Relaxed structures from a DFT study of the fcc Cu(111) / Ir2Si-terminated MnP-type IrSi(101) junction

They can include metastable forms and reference structures, such as a clean host or a free molecule. Learned potentials proposed many of the starting structures, and made any amorphous part.

The stack (50 Cu, 24 Ir and 24 Si atoms), relaxed in r2SCAN under constraints:
98
Lattice="6.5984 0 0 -3.0603 8.3222 0 0 0 35" pbc="T T F"
Cu 5.18 0.076 6.5
Cu 0.915 0.908 6.5
Cu 3.249 1.741 6.5
Cu 5.582 2.573 6.5
Cu 1.317 3.405 6.5
Cu 3.65 4.237 6.5
Cu -0.615 5.069 6.5
Cu 1.719 5.902 6.5
Cu 4.052 6.734 6.5
Cu -0.213 7.566 6.5
Cu 3.758 0.394 8.57
Cu 6.091 1.226 8.57
Cu 1.826 2.058 8.57
Cu 4.16 2.89 8.57
Cu -0.105 3.723 8.57
Cu 2.228 4.555 8.57
Cu 4.561 5.387 8.57
Cu 0.296 6.219 8.57
Cu 2.629 7.052 8.57
Cu -1.636 7.884 8.57
Cu 4.661 1.557 10.621
Cu 0.405 2.373 10.639
Cu 2.734 3.218 10.63
Cu 5.08 4.053 10.621
Cu 0.808 4.871 10.648
Cu 3.135 5.716 10.616
Cu -1.121 6.538 10.633
Cu 1.204 7.383 10.625
Cu 3.55 8.213 10.617
Cu 2.334 0.713 10.651
Cu 5.203 0.214 12.646
Cu 0.94 1.044 12.742
Cu 3.234 1.898 12.708
Cu 5.572 2.718 12.686
Cu 1.31 3.495 12.726
Cu 3.669 4.374 12.652
Cu -0.586 5.206 12.732
Cu 1.707 6.059 12.694
Cu 4.048 6.868 12.681
Cu -0.218 7.658 12.726
Cu 3.797 0.528 14.604
Cu 2.271 4.677 14.607
Cu 6.075 1.41 14.694
Cu -2.033 5.543 14.694
Cu 4.137 2.996 14.801
Cu -0.095 3.84 14.819
Cu 2.609 7.164 14.764
Cu -1.639 8.021 14.799
Cu 0.276 6.324 15.14
Cu 1.808 2.181 15.176
Ir 6.386 0.14 16.881
Ir 2.986 0.176 16.903
Ir 1.513 4.318 16.903
Ir 4.841 4.299 16.875
Si -1.673 6.702 17.048
Si 1.633 6.788 17.12
Si 4.754 1.961 17.536
Si 1.473 2.006 17.645
Si -0.129 3.941 18.55
Si 3.188 3.927 18.536
Si -0.037 7.473 19.12
Si 3.268 7.487 19.122
Ir -0.23 1.592 19.299
Ir 3.151 1.586 19.319
Ir -1.715 5.752 19.319
Ir 1.604 5.758 19.321
Ir -0.126 3.84 20.993
Ir 3.176 3.843 20.995
Ir -1.638 8.007 20.999
Ir 1.663 7.998 21.011
Si 1.508 2.117 21.19
Si 4.803 2.115 21.205
Si -1.712 5.662 21.752
Si 1.59 5.662 21.752
Si 0.01 7.596 22.691
Si 3.309 7.596 22.691
Si -0.15 2.827 23.231
Si 3.149 2.827 23.231
Ir 1.479 1.092 23.431
Ir 4.779 1.092 23.431
Ir -0.064 5.26 23.438
Ir 3.235 5.26 23.438
Ir 1.544 3.343 25.126
Ir 4.844 3.343 25.126
Ir 0.001 7.511 25.134
Ir 3.3 7.511 25.134
Si -1.668 5.775 25.334
Si 1.631 5.775 25.334
Si 1.47 1.007 25.873
Si 4.77 1.007 25.873
Si -0.108 2.939 26.827
Si 3.191 2.939 26.827
Si -0.029 6.492 27.366
Si 3.27 6.492 27.366
Ir -0.182 0.603 27.573
Ir 3.118 0.603 27.573
Ir -1.698 4.757 27.566
Ir 1.601 4.757 27.566

The stack (50 Cu, 24 Ir and 24 Si atoms), relaxed in r2SCAN under constraints:
98
Lattice="6.5984 0 0 -3.0603 8.3222 0 0 0 35" pbc="T T F"
Cu 5.18 0.076 6.5
Cu 0.915 0.908 6.5
Cu 3.249 1.741 6.5
Cu 5.582 2.573 6.5
Cu 1.317 3.405 6.5
Cu 3.65 4.237 6.5
Cu -0.615 5.069 6.5
Cu 1.719 5.902 6.5
Cu 4.052 6.734 6.5
Cu -0.213 7.566 6.5
Cu 3.758 0.394 8.57
Cu 6.091 1.226 8.57
Cu 1.826 2.058 8.57
Cu 4.16 2.89 8.57
Cu -0.105 3.723 8.57
Cu 2.228 4.555 8.57
Cu 4.561 5.387 8.57
Cu 0.296 6.219 8.57
Cu 2.629 7.052 8.57
Cu -1.636 7.884 8.57
Cu 2.333 0.713 10.634
Cu 4.678 1.556 10.614
Cu 0.41 2.371 10.648
Cu 2.733 3.215 10.619
Cu 5.075 4.04 10.63
Cu 0.803 4.88 10.629
Cu 3.146 5.714 10.612
Cu -1.124 6.535 10.647
Cu 1.199 7.378 10.625
Cu 3.541 8.199 10.631
Cu 3.27 1.865 12.648
Cu 5.17 0.222 12.674
Cu 0.908 0.991 12.73
Cu -0.986 2.705 12.715
Cu 1.308 3.555 12.707
Cu 3.642 4.37 12.675
Cu -0.618 5.157 12.728
Cu 1.739 6.027 12.651
Cu -2.522 6.864 12.71
Cu -0.226 7.71 12.727
Cu 1.887 2.161 14.61
Cu 0.348 6.33 14.63
Cu 4.172 3.042 14.668
Cu 2.625 7.229 14.656
Cu 3.748 0.475 14.812
Cu 6.092 1.346 14.818
Cu 2.215 4.648 14.799
Cu 4.55 5.53 14.775
Cu -0.132 3.828 15.142
Cu -1.659 8.019 15.157
Ir 4.379 1.837 16.869
Ir 1.053 1.906 16.893
Ir 2.927 6.045 16.881
Ir -0.583 6.05 16.904
Si 4.461 4.228 17.024
Si 1.176 4.402 17.118
Si 1.227 7.819 17.568
Si -2.054 7.922 17.6
Si 2.72 1.488 18.528
Si 6.013 1.515 18.544
Si -0.512 5.029 19.117
Si 2.816 5.065 19.116
Ir 1.155 3.34 19.31
Ir 4.404 3.304 19.31
Ir -0.425 7.472 19.312
Ir 2.893 7.488 19.299
Ir 2.702 1.409 20.988
Ir 6.018 1.416 20.987
Ir 1.201 5.575 21
Ir 4.492 5.567 20.998
Si -2.019 8.005 21.198
Si 1.279 8.011 21.184
Si 1.125 3.236 21.744
Si 4.42 3.226 21.744
Si -0.455 5.166 22.685
Si 2.844 5.166 22.685
Si 2.683 0.397 23.224
Si 5.983 0.397 23.224
Ir -0.529 2.829 23.431
Ir 2.77 2.829 23.431
Ir -2.046 6.984 23.424
Ir 1.253 6.984 23.424
Ir 1.079 0.913 25.12
Ir 4.378 0.913 25.12
Ir -0.464 5.08 25.127
Ir 2.835 5.08 25.127
Si 1.166 3.345 25.327
Si 4.465 3.345 25.327
Si -2.055 6.898 25.867
Si 1.244 6.898 25.867
Si 2.726 0.508 26.82
Si 6.025 0.508 26.82
Si -0.495 4.062 27.36
Si 2.805 4.062 27.36
Ir 1.135 2.327 27.56
Ir 4.435 2.327 27.56
Ir -0.408 6.494 27.567
Ir 2.891 6.494 27.567

The stack (50 Cu, 24 Ir and 24 Si atoms), relaxed in r2SCAN under constraints:
98
Lattice="6.5984 0 0 -3.0603 8.3222 0 0 0 35" pbc="T T F"
Cu 5.18 0.076 6.5
Cu 0.915 0.908 6.5
Cu 3.249 1.741 6.5
Cu 5.582 2.573 6.5
Cu 1.317 3.405 6.5
Cu 3.65 4.237 6.5
Cu -0.615 5.069 6.5
Cu 1.719 5.902 6.5
Cu 4.052 6.734 6.5
Cu -0.213 7.566 6.5
Cu 3.758 0.394 8.57
Cu 6.091 1.226 8.57
Cu 1.826 2.058 8.57
Cu 4.16 2.89 8.57
Cu -0.105 3.723 8.57
Cu 2.228 4.555 8.57
Cu 4.561 5.387 8.57
Cu 0.296 6.219 8.57
Cu 2.629 7.052 8.57
Cu -1.636 7.884 8.57
Cu 4.669 1.559 10.62
Cu 0.412 2.371 10.637
Cu 2.734 3.206 10.621
Cu 5.075 4.054 10.612
Cu 0.81 4.875 10.649
Cu 3.138 5.721 10.626
Cu -1.123 6.533 10.645
Cu 1.201 7.371 10.625
Cu 3.546 8.214 10.615
Cu 2.339 0.713 10.651
Cu 5.183 0.203 12.642
Cu 3.65 4.363 12.645
Cu 0.948 1.011 12.741
Cu 3.266 1.878 12.71
Cu 5.59 2.739 12.667
Cu 1.314 3.515 12.721
Cu -0.581 5.169 12.737
Cu 1.728 6.045 12.71
Cu 4.053 6.903 12.686
Cu -0.225 7.672 12.728
Cu 6.065 1.363 14.614
Cu 4.536 5.539 14.619
Cu 3.776 0.482 14.691
Cu 2.238 4.671 14.696
Cu 1.869 2.17 14.8
Cu 4.189 3.069 14.759
Cu 0.322 6.353 14.825
Cu 2.656 7.237 14.786
Cu -0.064 3.872 15.106
Cu -1.603 8.018 15.177
Ir 0.336 1.73 16.901
Ir 3.554 1.756 16.885
Ir -1.247 5.907 16.903
Ir 2.045 5.921 16.88
Si 1.948 3.517 17.041
Si 5.234 3.442 17.119
Si 2.12 8.259 17.531
Si -1.2 8.224 17.643
Si 0.405 6.279 18.544
Si 3.686 6.299 18.542
Si 3.604 2.732 19.122
Si 0.309 2.752 19.119
Ir 0.18 0.316 19.322
Ir 3.569 0.305 19.298
Ir -1.335 4.467 19.322
Ir 1.991 4.468 19.318
Ir 1.912 2.213 20.998
Ir 5.209 2.224 21.011
Ir 0.401 6.38 20.993
Ir 3.696 6.379 20.997
Si -1.232 8.104 21.188
Si 2.068 8.107 21.206
Si -1.316 4.56 21.752
Si 1.986 4.559 21.751
Si 0.264 2.625 22.69
Si 3.563 2.625 22.69
Si 0.425 7.394 23.23
Si 3.724 7.394 23.23
Ir 1.855 0.807 23.43
Ir 5.154 0.807 23.43
Ir 0.338 4.961 23.437
Ir 3.637 4.961 23.437
Ir 0.273 2.711 25.133
Ir 3.572 2.711 25.133
Ir -1.27 6.878 25.126
Ir 2.029 6.878 25.126
Si -1.357 4.446 25.333
Si 1.943 4.446 25.333
Si 1.864 0.892 25.873
Si 5.163 0.892 25.873
Si 0.382 7.282 26.826
Si 3.681 7.282 26.826
Si 0.303 3.729 27.366
Si 3.603 3.729 27.366
Ir 0.217 1.296 27.573
Ir 3.516 1.296 27.573
Ir -1.326 5.464 27.566
Ir 1.973 5.464 27.566

The stack (49 Cu, 24 Ir and 24 Si atoms), relaxed in r2SCAN under constraints:
97
Lattice="6.5984 0 0 -3.0603 8.3222 0 0 0 35" pbc="T T F"
Cu 5.18 0.076 6.5
Cu 0.915 0.908 6.5
Cu 3.249 1.741 6.5
Cu 5.582 2.573 6.5
Cu 1.317 3.405 6.5
Cu 3.65 4.237 6.5
Cu -0.615 5.069 6.5
Cu 1.719 5.902 6.5
Cu 4.052 6.734 6.5
Cu -0.213 7.566 6.5
Cu 3.758 0.394 8.57
Cu 6.091 1.226 8.57
Cu 1.826 2.058 8.57
Cu 4.16 2.89 8.57
Cu -0.105 3.723 8.57
Cu 2.228 4.555 8.57
Cu 4.561 5.387 8.57
Cu 0.296 6.219 8.57
Cu 2.629 7.052 8.57
Cu -1.636 7.884 8.57
Cu 4.639 1.552 10.634
Cu 0.389 2.354 10.638
Cu 2.744 3.193 10.625
Cu 5.088 4.043 10.614
Cu 0.809 4.858 10.616
Cu 3.146 5.703 10.597
Cu -1.122 6.541 10.637
Cu 1.192 7.393 10.603
Cu 3.531 8.206 10.634
Cu 2.311 0.709 10.691
Cu 1.322 3.462 12.644
Cu 3.683 4.348 12.627
Cu 1.707 6.068 12.595
Cu 5.146 0.232 12.669
Cu 5.532 2.681 12.696
Cu -0.584 5.198 12.708
Cu 4.054 6.858 12.679
Cu 0.871 1.023 12.827
Cu 3.209 1.819 12.819
Cu -0.184 7.669 12.753
Cu 2.228 4.731 14.476
Cu -0.049 3.748 14.661
Cu 4.541 5.53 14.726
Cu 2.559 7.217 14.651
Cu 5.8 1.381 14.829
Cu 4.008 3.031 14.836
Cu -1.495 7.961 14.751
Cu 1.748 2.058 15.011
Cu 0.311 6.225 14.968
Ir 0.531 8.29 16.624
Ir 1.937 3.992 16.763
Ir -1.337 4.137 16.766
Ir 3.577 8.212 16.769
Si 2.023 6.412 16.898
Si -1.255 6.61 16.92
Si 5.182 1.805 17.319
Si 1.884 1.654 17.494
Si 0.29 3.669 18.404
Si 3.613 3.72 18.393
Si 0.414 7.303 18.895
Si 3.659 7.213 18.972
Ir 3.635 1.366 19.133
Ir 0.134 1.344 19.163
Ir 1.953 5.502 19.154
Ir -1.225 5.58 19.155
Ir 0.283 3.613 20.838
Ir 3.612 3.639 20.824
Ir -1.197 7.804 20.829
Ir 2.067 7.766 20.846
Si 1.93 1.902 20.997
Si 5.22 1.89 21.059
Si 2.005 5.44 21.588
Si -1.285 5.457 21.586
Si 0.431 7.383 22.527
Si 3.73 7.383 22.527
Si 0.27 2.614 23.067
Si 3.57 2.614 23.067
Ir 1.9 0.879 23.267
Ir 5.199 0.879 23.267
Ir 0.357 5.046 23.274
Ir 3.656 5.046 23.274
Ir 1.965 3.13 24.962
Ir 5.264 3.13 24.962
Ir 0.422 7.297 24.97
Ir 3.721 7.297 24.97
Si -1.248 5.562 25.17
Si 2.052 5.562 25.17
Si 1.891 0.793 25.709
Si 5.19 0.793 25.709
Si 0.313 2.725 26.663
Si 3.612 2.725 26.663
Si 0.392 6.279 27.202
Si 3.691 6.279 27.202
Ir 0.239 0.389 27.409
Ir 3.538 0.389 27.409
Ir -1.278 4.544 27.402
Ir 2.022 4.544 27.402

The stack (48 Cu, 24 Ir and 24 Si atoms), relaxed in r2SCAN under constraints:
96
Lattice="6.5984 0 0 -3.0603 8.3222 0 0 0 35" pbc="T T F"
Cu 5.18 0.076 6.5
Cu 0.915 0.908 6.5
Cu 3.249 1.741 6.5
Cu 5.582 2.573 6.5
Cu 1.317 3.405 6.5
Cu 3.65 4.237 6.5
Cu -0.615 5.069 6.5
Cu 1.719 5.902 6.5
Cu 4.052 6.734 6.5
Cu -0.213 7.566 6.5
Cu 3.758 0.394 8.57
Cu 6.091 1.226 8.57
Cu 1.826 2.058 8.57
Cu 4.16 2.89 8.57
Cu -0.105 3.723 8.57
Cu 2.228 4.555 8.57
Cu 4.561 5.387 8.57
Cu 0.296 6.219 8.57
Cu 2.629 7.052 8.57
Cu -1.636 7.884 8.57
Cu 2.334 0.696 10.632
Cu 4.684 1.531 10.638
Cu 0.4 2.398 10.621
Cu 5.064 4.027 10.634
Cu 0.807 4.871 10.643
Cu 3.15 5.684 10.606
Cu -1.111 6.537 10.594
Cu 3.52 8.217 10.589
Cu 2.726 3.185 10.656
Cu 1.208 7.358 10.676
Cu 4.043 6.912 12.547
Cu 0.868 1.054 12.635
Cu 3.316 1.784 12.673
Cu 5.569 2.698 12.715
Cu 3.635 4.267 12.724
Cu -0.653 5.198 12.672
Cu 1.814 5.963 12.701
Cu 5.178 0.133 12.802
Cu 1.273 3.536 12.77
Cu -0.24 7.668 12.77
Cu 4.238 5.722 14.547
Cu 1.993 2.017 14.573
Cu 0.485 6.184 14.621
Cu -2.037 8.119 14.72
Cu 5.842 1.453 14.803
Cu 3.69 0.288 14.911
Cu -0.721 3.968 14.886
Cu 2.218 4.406 14.963
Ir 3.915 2.468 16.394
Ir 2.507 6.712 16.431
Ir 0.69 2.595 16.571
Ir -1.038 6.625 16.579
Si 4.013 4.838 16.73
Si 0.732 5.049 16.79
Si 0.583 0.251 17.14
Si 3.881 0.116 17.279
Si 5.579 2.176 18.144
Si 2.326 2.118 18.184
Si 2.408 5.745 18.709
Si -0.94 5.643 18.786
Ir 3.943 3.908 18.934
Ir -0.908 8.116 18.937
Ir 2.547 8.145 18.902
Ir 0.783 4.008 18.974
Ir 2.3 2.044 20.628
Ir 5.577 2.066 20.606
Ir 0.799 6.238 20.631
Ir 4.06 6.209 20.619
Si 0.616 0.341 20.841
Si 3.924 0.324 20.8
Si 0.709 3.879 21.386
Si 4 3.876 21.377
Si -0.875 5.81 22.314
Si 2.424 5.81 22.314
Si 2.264 1.042 22.854
Si 5.563 1.042 22.854
Ir -0.949 3.474 23.061
Ir 2.35 3.474 23.061
Ir -2.466 7.629 23.054
Ir 0.834 7.629 23.054
Ir 0.66 1.558 24.75
Ir 3.959 1.558 24.75
Ir -0.884 5.725 24.757
Ir 2.415 5.725 24.757
Si 0.746 3.99 24.957
Si 4.045 3.99 24.957
Si -2.475 7.543 25.496
Si 0.825 7.543 25.496
Si 2.307 1.153 26.45
Si 5.606 1.153 26.45
Si -0.914 4.707 26.989
Si 2.385 4.707 26.989
Ir 0.716 2.972 27.189
Ir 4.015 2.972 27.189
Ir -0.828 7.139 27.197
Ir 2.472 7.139 27.197

One of the parted halves (50 Cu atoms), relaxed in r2SCAN with the first 20 atoms held:
50
Lattice="6.5984 0 0 -3.0603 8.3222 0 0 0 35" pbc="T T F"
Cu 5.18 0.076 6.5
Cu 0.915 0.908 6.5
Cu 3.249 1.741 6.5
Cu 5.582 2.573 6.5
Cu 1.317 3.405 6.5
Cu 3.65 4.237 6.5
Cu -0.615 5.069 6.5
Cu 1.719 5.902 6.5
Cu 4.052 6.734 6.5
Cu -0.213 7.566 6.5
Cu 3.758 0.394 8.57
Cu 6.091 1.226 8.57
Cu 1.826 2.058 8.57
Cu 4.16 2.89 8.57
Cu -0.105 3.723 8.57
Cu 2.228 4.555 8.57
Cu 4.561 5.387 8.57
Cu 0.296 6.219 8.57
Cu 2.629 7.052 8.57
Cu -1.636 7.884 8.57
Cu 2.338 0.714 10.636
Cu 4.672 1.544 10.637
Cu 0.405 2.378 10.636
Cu 2.737 3.209 10.637
Cu 5.071 4.04 10.637
Cu 0.805 4.874 10.635
Cu 3.14 5.705 10.637
Cu -1.126 6.538 10.636
Cu 1.207 7.37 10.636
Cu 3.542 8.202 10.636
Cu 5.183 0.197 12.701
Cu 0.919 1.032 12.701
Cu 3.252 1.862 12.702
Cu 5.584 2.694 12.702
Cu 1.318 3.528 12.702
Cu 3.652 4.36 12.701
Cu -0.613 5.192 12.701
Cu 1.719 6.024 12.7
Cu 4.053 6.858 12.703
Cu -0.212 7.689 12.701
Cu 4.157 3.008 14.748
Cu 2.226 4.673 14.749
Cu 0.295 6.337 14.748
Cu 3.756 0.51 14.751
Cu 6.09 1.343 14.751
Cu 1.825 2.175 14.751
Cu -0.107 3.84 14.752
Cu 4.56 5.504 14.751
Cu 2.628 7.169 14.751
Cu -1.637 8.001 14.751

One of the parted halves (24 Ir and 24 Si atoms), relaxed in r2SCAN with the first 24 atoms held:
48
Lattice="6.5984 0 0 -3.0603 8.3222 0 0 0 35" pbc="T T F"
Si -0.455 5.166 22.685
Si 2.844 5.166 22.685
Si 2.683 0.397 23.224
Si 5.983 0.397 23.224
Ir -0.529 2.829 23.431
Ir 2.77 2.829 23.431
Ir -2.046 6.984 23.424
Ir 1.253 6.984 23.424
Ir 1.079 0.913 25.12
Ir 4.378 0.913 25.12
Ir -0.464 5.08 25.127
Ir 2.835 5.08 25.127
Si 1.166 3.345 25.327
Si 4.465 3.345 25.327
Si -2.055 6.898 25.867
Si 1.244 6.898 25.867
Si 2.726 0.508 26.82
Si 6.025 0.508 26.82
Si -0.495 4.062 27.36
Si 2.805 4.062 27.36
Ir 1.135 2.327 27.56
Ir 4.435 2.327 27.56
Ir -0.408 6.494 27.567
Ir 2.891 6.494 27.567
Ir 4.366 1.741 16.987
Ir 1.069 1.894 16.97
Si 4.434 4.146 17.002
Ir -0.622 5.918 16.981
Ir 2.955 6.002 16.988
Si 1.178 4.371 17.059
Si -2.065 7.872 17.411
Si 1.227 7.699 17.638
Si 2.698 1.443 18.536
Si 6.037 1.487 18.545
Si -0.535 4.98 19.121
Si 2.833 5.063 19.122
Ir 4.374 3.263 19.325
Ir 1.185 3.357 19.318
Ir -0.538 7.462 19.297
Ir 3.002 7.502 19.336
Ir 2.675 1.391 20.989
Ir 6.049 1.435 20.993
Ir 4.492 5.544 21.004
Ir 1.202 5.592 20.984
Si -2.024 7.983 21.225
Si 1.284 8.021 21.152
Si 1.128 3.245 21.749
Si 4.419 3.214 21.75
